Relaxed crystal structures

TiW4C5 (P63/mmc), relaxed in r2SCAN:
{"group": "P6_3/mmc", "cell": {"a": 2.948, "c": 27.319}, "sites": [["Ti", "2a", 0, 0, 0], ["C", "4f", "1/3", "2/3", 0.0471], ["W", "4f", "2/3", "1/3", 0.0948], ["C", "4f", "1/3", "2/3", 0.1473], ["W", "4f", "2/3", "1/3", 0.1982], ["C", "2c", "1/3", "2/3", 0.25]]}

V2W4B2C5 (P-6m2), relaxed in r2SCAN:
{"group": "P-6m2", "cell": {"a": 2.929, "c": 16.704}, "sites": [["B", "1c", "1/3", "2/3", 0], ["B", "1e", "2/3", "1/3", 0], ["V", "2g", 0, 0, 0.091], ["C", "2h", "1/3", "2/3", 0.1667], ["W", "2i", "2/3", "1/3", 0.246], ["C", "2h", "1/3", "2/3", 0.3316], ["W", "2i", "2/3", "1/3", 0.4151], ["C", "1d", "1/3", "2/3", 0.5]]}

Ta3Re2C (P4132), relaxed in r2SCAN:
{"group": "P4_132", "cell": {"a": 7.082}, "sites": [["Ta", "12d", 0.125, 0.2074, 0.4574], ["Re", "8c", 0.0726, 0.0726, 0.0726], ["C", "4a", 0.375, 0.375, 0.375]]}

Ta4Re4C (P4/mmm), relaxed in r2SCAN:
{"group": "P4/mmm", "cell": {"a": 3.183, "c": 13.429}, "sites": [["Ta", "1a", 0, 0, 0], ["C", "1c", 0.5, 0.5, 0], ["Re", "2h", 0.5, 0.5, 0.1501], ["Ta", "2g", 0, 0, 0.2607], ["Re", "2h", 0.5, 0.5, 0.3821], ["Ta", "1b", 0, 0, 0.5]]}

HfW4C5 (P63/mmc), relaxed in r2SCAN:
{"group": "P6_3/mmc", "cell": {"a": 2.989, "c": 27.703}, "sites": [["Hf", "2a", 0, 0, 0], ["C", "4f", "1/3", "2/3", 0.0514], ["W", "4f", "2/3", "1/3", 0.0975], ["C", "4f", "1/3", "2/3", 0.1492], ["W", "4f", "2/3", "1/3", 0.1991], ["C", "2c", "1/3", "2/3", 0.25]]}

TiW4C5 (P63/mmc), relaxed in r2SCAN:
{"group": "P6_3/mmc", "cell": {"a": 2.942, "c": 55.018}, "sites": [["C", "2a", 0, 0, 0], ["Ti", "4f", "2/3", "1/3", 0.0233], ["C", "4f", "1/3", "2/3", 0.0466], ["W", "4e", 0, 0, 0.0701], ["C", "4f", "1/3", "2/3", 0.0963], ["W", "4e", 0, 0, 0.1215], ["C", "4f", "1/3", "2/3", 0.1473], ["W", "4e", 0, 0, 0.1729], ["C", "4f", "1/3", "2/3", 0.1987], ["W", "4e", 0, 0, 0.2243], ["C", "2c", "1/3", "2/3", 0.25]]}

TiW2C3 (P63/mmc), relaxed in r2SCAN:
{"group": "P6_3/mmc", "cell": {"a": 2.977, "c": 15.945}, "sites": [["Ti", "2a", 0, 0, 0], ["C", "4f", "1/3", "2/3", 0.0803], ["W", "4f", "2/3", "1/3", 0.1618], ["C", "2c", "1/3", "2/3", 0.25]]}

TiW4C5 (P-6m2), relaxed in r2SCAN:
{"group": "P-6m2", "cell": {"a": 2.948, "c": 27.316}, "sites": [["C", "1c", "1/3", "2/3", 0], ["W", "2i", "2/3", "1/3", 0.0516], ["C", "2h", "1/3", "2/3", 0.0995], ["Ti", "2g", 0, 0, 0.1467], ["C", "2i", "2/3", "1/3", 0.1937], ["W", "2h", "1/3", "2/3", 0.2413], ["C", "2i", "2/3", "1/3", 0.2939], ["W", "2h", "1/3", "2/3", 0.3447], ["C", "2i", "2/3", "1/3", 0.3967], ["W", "2h", "1/3", "2/3", 0.4483], ["C", "1f", "2/3", "1/3", 0.5]]}

TiW4C5 (Amm2), relaxed in r2SCAN:
{"group": "Amm2", "cell": {"a": 2.817, "b": 14.683, "c": 5.064}, "sites": [["Ti", "2a", 0, 0, 0], ["W", "4d", 0, 0.2, -0.0035], ["W", "4d", 0, 0.3994, 0.0005], ["C", "2b", 0.5, 0, 0.3453], ["C", "4e", 0.5, 0.1997, 0.3309], ["C", "4e", 0.5, 0.3977, 0.3295]]}
